Relaxed surfaces of Cr5C4N (Amm2)

Miller indices refer to the conventional cell with roughly a = 2.6 Å, b = 13.4 Å, c = 4.6 Å. A slab's termination, or an adsorbate's site, needn't be the most stable one. Unless it was free, the lattice is the bulk crystal's, which may come from another functional.

A (010) slab (8 C, 10 Cr and 2 N atoms), relaxed in PBEsol with the first 8 atoms held:
20
Lattice="2.5824 0 0 0 4.6245 0 0 0 26.3135" pbc="T T F"
Cr 0 0.774 11.147
C 1.291 2.318 11.147
C 1.291 0 12.48
Cr 0 3.079 12.496
Cr 0 0.781 13.817
N 1.291 2.31 13.817
Cr 0 3.079 15.139
C 1.291 0 15.155
N 1.291 4.508 7.233
Cr 0 3.185 7.272
Cr 0 0.763 8.439
C 1.291 2.288 8.476
C 1.291 0.004 9.819
Cr 0 3.078 9.817
Cr 0 0.77 16.486
C 1.291 2.313 16.48
Cr 0 3.085 17.823
C 1.291 4.618 17.838
C 1.291 2.206 19.029
Cr 0 0.858 19.073

A (011) slab (24 C, 30 Cr and 6 N atoms), relaxed in PBEsol with the first 24 atoms held:
60
Lattice="5.1647 0 0 0 7.0665 0 0 0 27.3898" pbc="T T F"
C 1.291 2.526 11.51
C 3.874 2.526 11.51
Cr 0 4.039 11.798
Cr 2.582 4.039 11.798
N 1.291 7.066 12.376
N 3.874 7.066 12.376
Cr 0 1.5 12.671
Cr 2.582 1.5 12.671
C 1.291 4.545 13.258
C 3.874 4.545 13.258
Cr 0 6.069 13.535
Cr 2.582 6.069 13.535
C 1.291 2.021 14.125
C 3.874 2.021 14.125
Cr 0 3.534 14.42
Cr 2.582 3.534 14.42
C 1.291 6.559 15.001
C 3.874 6.559 15.001
Cr 0 1.012 15.301
Cr 2.582 1.012 15.301
C 1.291 4.039 15.88
C 3.874 4.039 15.88
Cr 0 5.553 16.168
Cr 2.582 5.553 16.168
C 3.874 1.011 7.273
Cr 2.631 2.384 7.533
Cr 5.116 2.384 7.533
N 3.874 5.575 8.137
N 1.291 5.694 8.088
Cr 2.614 7.019 8.348
Cr 5.134 7.019 8.348
C 1.291 3.018 8.815
C 3.874 3.036 8.851
Cr 2.583 4.576 9.141
Cr 5.164 4.576 9.141
C 1.291 0.522 9.741
C 3.874 0.503 9.801
Cr 0.003 2.025 10.052
Cr 2.579 2.025 10.052
C 1.291 5.049 10.619
C 3.874 5.04 10.63
Cr 0.004 6.57 10.941
Cr 2.579 6.57 10.941
N 1.291 1.516 16.743
N 3.874 1.515 16.744
Cr 2.592 3.022 17.033
Cr 5.155 3.022 17.033
C 1.291 6.047 17.649
C 3.874 6.076 17.66
Cr 2.584 0.516 17.933
Cr 5.163 0.516 17.933
C 1.291 3.56 18.414
C 3.874 3.577 18.498
Cr 0.003 5.019 18.731
Cr 2.579 5.019 18.731
C 3.874 1.137 19.3
C 1.291 1.158 19.298
Cr 0.003 2.501 19.571
Cr 2.579 2.501 19.571
C 1.291 4.029 19.886

A (031) slab (32 C, 40 Cr and 8 N atoms), relaxed in PBEsol with the first 28 atoms held:
80
Lattice="5.1647 0 0 0 9.6285 0 0 0 27.1087" pbc="T T F"
C 1.291 1.117 11.636
C 3.874 1.117 11.636
Cr 0 5.193 11.852
Cr 2.582 5.193 11.852
C 1.291 3.703 12.275
C 3.874 3.703 12.275
Cr 0 7.766 12.494
Cr 2.582 7.766 12.494
N 1.291 6.295 12.913
N 3.874 6.295 12.913
Cr 0 0.744 13.131
Cr 2.582 0.744 13.131
C 1.291 8.89 13.554
C 3.874 8.89 13.554
Cr 0 3.336 13.772
Cr 2.582 3.336 13.772
C 1.291 1.857 14.202
C 3.874 1.857 14.202
Cr 0 5.933 14.399
Cr 2.582 5.933 14.399
C 1.291 4.449 14.843
C 3.874 4.449 14.843
Cr 0 8.525 15.06
Cr 2.582 8.525 15.06
C 1.291 7.035 15.482
C 3.874 7.035 15.482
Cr 0 1.469 15.702
Cr 2.582 1.469 15.702
Cr 2.585 6.24 7.467
Cr 5.162 6.24 7.467
C 3.874 0.736 7.647
C 3.874 4.942 7.874
C 1.291 4.95 7.863
Cr 2.587 8.912 8.071
Cr 5.16 8.912 8.071
C 1.291 7.449 8.309
C 3.874 7.46 8.377
Cr 2.586 1.835 8.73
Cr 5.161 1.835 8.73
C 1.291 0.392 9.062
C 3.874 0.374 9.149
Cr 0 4.431 9.265
Cr 2.583 4.431 9.265
N 1.291 2.976 9.672
N 3.874 2.954 9.693
Cr 0.001 7.054 9.908
Cr 2.582 7.054 9.908
C 1.291 5.572 10.339
C 3.874 5.573 10.342
Cr 0.01 9.625 10.581
Cr 2.572 9.625 10.581
C 1.291 8.143 10.994
C 3.874 8.145 10.999
Cr 0 2.603 11.193
Cr 2.582 2.603 11.193
N 1.291 -0.001 16.118
N 3.874 0 16.121
Cr 2.585 4.077 16.333
Cr 5.162 4.077 16.333
C 1.291 2.594 16.739
C 3.874 2.599 16.752
Cr 2.586 6.674 16.978
Cr 5.162 6.674 16.978
C 1.291 5.188 17.367
C 3.874 5.203 17.427
Cr 2.584 9.288 17.626
Cr 5.163 9.288 17.626
C 3.874 7.746 18.119
C 1.291 7.787 18.085
Cr 0.001 2.251 18.283
Cr 2.581 2.251 18.283
C 1.291 0.799 18.504
C 3.874 0.803 18.527
Cr 0.034 4.766 18.871
Cr 2.549 4.766 18.871
N 1.291 3.366 19.191
N 3.874 3.467 19.238
Cr 0.052 7.284 19.456
Cr 2.53 7.284 19.456
C 1.291 5.938 19.834

A (151) slab (24 C, 30 Cr and 6 N atoms), relaxed in PBEsol with the first 20 atoms held:
60
Lattice="5.2967 0 0 0.4992 8.7385 0 0 0 23.1908" pbc="T T F"
C 3.907 0.432 10.586
N 1.886 2.182 10.586
C 5.166 3.931 10.589
C 3.153 5.675 10.589
C 1.134 7.423 10.59
Cr 1.929 0.203 10.882
Cr 5.219 1.936 10.878
Cr 3.188 3.677 10.864
Cr 1.175 5.433 10.875
Cr 4.453 7.181 10.876
N 0.627 0.728 12.309
C 3.907 2.477 12.312
C 1.894 4.22 12.312
C 5.172 5.969 12.313
C 3.148 7.716 12.309
Cr 3.96 0.482 12.601
Cr 1.929 2.223 12.587
Cr 5.212 3.979 12.598
Cr 3.194 5.727 12.599
Cr 1.169 7.487 12.605
C 3.104 1.566 7.179
C 1.07 3.326 7.177
N 4.344 5.018 7.223
C 2.343 6.791 7.172
C 5.659 8.496 7.172
Cr 1.188 1.386 7.432
Cr 0.429 6.587 7.441
Cr 3.728 8.379 7.43
Cr 4.46 3.134 7.473
Cr 2.459 4.871 7.472
C 1.906 0.154 8.862
C 5.176 1.894 8.869
N 3.138 3.631 8.891
C 1.137 5.393 8.881
C 4.419 7.141 8.871
Cr 3.19 1.656 9.144
Cr 1.178 3.394 9.142
Cr 4.444 5.132 9.135
Cr 2.437 6.894 9.135
Cr 5.717 8.634 9.134
C 2.644 1.019 14.048
C 3.906 4.51 14.04
C 1.89 6.254 14.034
N 5.164 8.007 14.039
C 0.626 2.763 14.05
Cr 0.665 0.762 14.313
Cr 3.944 2.516 14.328
Cr 1.924 4.263 14.325
Cr 5.198 6.027 14.325
Cr 3.199 7.754 14.323
C 4.649 1.274 15.802
C 2.63 3.04 15.815
C 0.617 4.804 15.81
N 3.898 6.543 15.769
C 1.875 8.284 15.802
Cr 3.942 4.591 15.947
Cr 1.955 6.311 15.944
Cr 5.212 8.047 15.934
Cr 2.699 1.071 15.966
Cr 0.67 2.824 15.963

A (102) slab (24 C, 30 Cr and 6 N atoms), relaxed in PBEsol with the first 20 atoms held:
60
Lattice="6.9326 0 0 3.4663 6.6775 0 0 0 23.1875" pbc="T T F"
Cr 2.063 0 10.595
Cr 5.52 1.321 10.585
Cr 2.059 2.671 10.59
Cr 5.525 4.007 10.59
Cr 8.987 5.356 10.585
N 4.045 0 10.873
C 7.513 1.338 10.875
C 4.051 2.671 10.88
C 7.517 4.007 10.88
C 4.047 5.34 10.875
Cr 0.139 0 12.318
Cr 3.597 1.321 12.308
Cr 7.067 2.671 12.313
Cr 3.601 4.007 12.313
Cr 7.063 5.356 12.308
N 2.121 0 12.596
C 5.589 1.338 12.598
C 2.127 2.671 12.602
C 5.593 4.007 12.602
C 9.056 5.34 12.598
Cr 5.902 0 7.249
Cr 2.432 1.303 7.246
Cr 5.906 2.677 7.221
Cr 2.44 4 7.221
Cr 5.898 5.374 7.246
N 0.97 0 7.42
C 4.457 1.336 7.38
C 7.927 2.659 7.382
C 4.461 4.018 7.382
C 7.923 5.341 7.38
Cr 4.002 0 8.879
Cr 7.454 1.316 8.864
Cr 3.993 2.672 8.857
Cr 7.459 4.005 8.857
Cr 3.988 5.362 8.864
N 5.975 0 9.146
C 5.979 2.674 9.138
C 2.513 4.004 9.138
C 2.512 1.335 9.152
C 5.978 5.343 9.152
Cr 5.15 0 14.05
Cr 1.672 1.329 14.046
Cr 5.139 5.349 14.046
Cr 5.139 2.673 14.052
Cr 8.605 4.004 14.052
N 0.205 0 14.297
C 3.656 1.341 14.313
C 7.119 2.673 14.319
C 3.652 4.005 14.319
C 7.122 5.336 14.313
Cr 3.202 0 15.739
Cr 6.647 1.321 15.721
Cr 3.181 5.357 15.721
Cr 3.189 2.677 15.752
Cr 6.655 4 15.752
N 5.303 0 15.963
C 1.797 1.313 16.002
C 5.278 2.671 16.023
C 8.744 4.007 16.023
C 5.263 5.364 16.002

A (071) slab (24 C, 30 Cr and 6 N atoms), relaxed in PBEsol with the first 24 atoms held:
60
Lattice="2.5824 0 0 0 17.5091 0 0 0 25.0881" pbc="T T F"
C 1.291 16.905 10.54
Cr 0 10.172 10.667
C 1.291 14.258 10.893
Cr 0 7.543 11.012
C 1.291 11.607 11.242
Cr 0 4.889 11.347
N 1.291 8.957 11.595
Cr 0 2.243 11.715
C 1.291 6.311 11.951
Cr 0 17.106 12.068
C 1.291 3.671 12.304
Cr 0 14.447 12.431
C 1.291 1.024 12.657
Cr 0 11.818 12.776
C 1.291 15.882 13.005
Cr 0 9.164 13.11
N 1.291 13.232 13.359
Cr 0 6.518 13.479
C 1.291 10.586 13.715
Cr 0 3.871 13.832
C 1.291 7.946 14.068
Cr 0 1.213 14.195
C 1.291 5.299 14.421
Cr 0 16.093 14.54
Cr 0 1.643 7.267
Cr 0 16.49 7.59
C 1.291 2.909 7.77
Cr 0 13.855 7.913
N 1.291 0.357 8.011
Cr 0 11.211 8.28
C 1.291 15.251 8.398
Cr 0 8.557 8.623
C 1.291 12.62 8.741
Cr 0 5.925 9.017
C 1.291 9.97 9.086
Cr 0 3.274 9.222
C 1.291 7.328 9.443
Cr 0 0.599 9.579
N 1.291 4.691 9.807
Cr 0 15.476 9.96
C 1.291 2.027 10.181
Cr 0 12.828 10.307
C 1.291 2.644 14.75
Cr 0 13.436 14.884
N 1.291 0 15.094
Cr 0 10.778 15.264
C 1.291 14.867 15.469
Cr 0 8.124 15.621
C 1.291 12.225 15.849
Cr 0 5.457 15.987
C 1.291 9.55 15.994
Cr 0 2.889 16.318
C 1.291 6.878 16.349
Cr 0 0.236 16.633
N 1.291 4.258 16.799
Cr 0 15.114 17.03
C 1.291 1.625 17.062
Cr 0 12.544 17.323
C 1.291 16.488 17.418
C 1.291 13.794 17.776

A (021) slab (24 C, 30 Cr and 6 N atoms), relaxed in PBEsol with the first 23 atoms held:
60
Lattice="2.5824 0 0 0 16.245 0 0 0 25.4417" pbc="T T F"
Cr 0 10.759 10.575
C 1.291 9.222 10.698
Cr 0 6.156 10.942
C 1.291 4.614 11.084
Cr 0 1.523 11.338
N 1.291 -0.001 11.458
Cr 0 13.173 11.716
C 1.291 11.638 11.845
Cr 0 8.567 12.102
C 1.291 7.023 12.221
Cr 0 3.953 12.476
C 1.291 2.416 12.599
Cr 0 15.595 12.843
C 1.291 14.053 12.985
Cr 0 10.962 13.239
N 1.291 9.438 13.359
Cr 0 6.367 13.616
C 1.291 4.832 13.746
Cr 0 1.761 14.003
C 1.291 0.217 14.122
Cr 0 13.392 14.377
C 1.291 11.855 14.5
Cr 0 8.789 14.744
Cr 0 3.478 7.242
C 1.291 2.139 7.394
N 1.291 13.727 7.748
Cr 0 15.056 7.676
Cr 0 10.45 8.021
C 1.291 9.103 8.15
C 1.291 4.437 8.407
Cr 0 5.885 8.404
Cr 0 1.332 8.65
C 1.291 16.048 8.791
Cr 0 12.959 9.03
C 1.291 11.431 9.169
Cr 0 8.326 9.422
N 1.291 6.807 9.544
Cr 0 3.739 9.822
C 1.291 2.204 9.947
Cr 0 15.382 10.205
C 1.291 13.831 10.327
C 1.291 7.247 14.881
Cr 0 4.158 15.139
N 1.291 2.633 15.253
Cr 0 15.802 15.514
C 1.291 14.272 15.63
Cr 0 11.222 15.913
C 1.291 9.674 16.034
Cr 0 6.582 16.283
C 1.291 5.056 16.421
Cr 0 1.97 16.646
C 1.291 0.436 16.791
Cr 0 13.547 17.026
N 1.291 12.108 17.074
Cr 0 8.908 17.333
C 1.291 7.563 17.406
Cr 0 4.285 17.713
C 1.291 2.927 17.804
C 1.291 14.585 18.125
Cr 0 15.913 18.09

A (131) slab (24 C, 30 Cr and 6 N atoms), relaxed in PBEsol with the first 24 atoms held:
60
Lattice="5.2967 0 0 -0.7598 7.4851 0 0 0 26.0144" pbc="T T F"
C 1.894 3.909 10.829
Cr 3.194 5.441 10.761
C 3.907 2.212 11.23
Cr -0.084 3.74 11.163
N 0.627 0.51 11.63
Cr 1.929 2.029 11.556
Cr 3.96 0.337 11.97
C 1.889 6.292 12.032
C 3.913 4.592 12.438
Cr -0.09 6.137 12.373
C 0.635 2.891 12.84
Cr 1.935 4.423 12.772
C 2.648 1.193 13.241
Cr 3.953 2.722 13.174
Cr 0.67 1.01 13.567
N 3.905 6.976 13.641
C 0.63 5.273 14.044
Cr 1.941 6.804 13.982
C 2.654 3.573 14.45
Cr 3.948 5.119 14.385
Cr 0.676 3.404 14.783
C 4.673 1.872 14.852
Cr 2.694 1.703 15.186
C 1.389 0.175 15.252
C 0.918 4.227 7.204
Cr 2.204 5.632 7.241
Cr 4.38 3.982 7.583
N 3.131 2.464 7.698
C -0.081 0.847 8.043
Cr 1.224 2.403 7.964
Cr 3.275 0.707 8.35
C 1.168 6.651 8.406
Cr 4.482 6.482 8.709
C 3.155 4.955 8.764
C -0.133 3.23 9.219
Cr 1.144 4.748 9.182
N 1.9 1.522 9.644
Cr 3.176 3.039 9.557
Cr -0.059 1.358 9.953
C 3.171 7.316 10.013
Cr 1.189 7.151 10.347
C -0.132 5.623 10.416
N 2.646 5.973 15.629
Cr 3.95 7.465 15.604
C 4.674 4.26 16.041
Cr 0.681 5.785 15.997
Cr 2.685 4.105 16.378
C 1.4 2.552 16.464
Cr 4.721 2.401 16.771
C 3.408 0.872 16.877
Cr 1.422 0.668 17.27
C -0.665 6.61 17.308
N 1.373 4.92 17.625
Cr 2.649 6.446 17.596
Cr 4.736 4.725 17.897
C 3.414 3.281 18.063
Cr 1.442 3.093 18.305
C 0.189 1.703 18.51
Cr 3.589 1.454 18.735
C 1.795 7.44 18.858
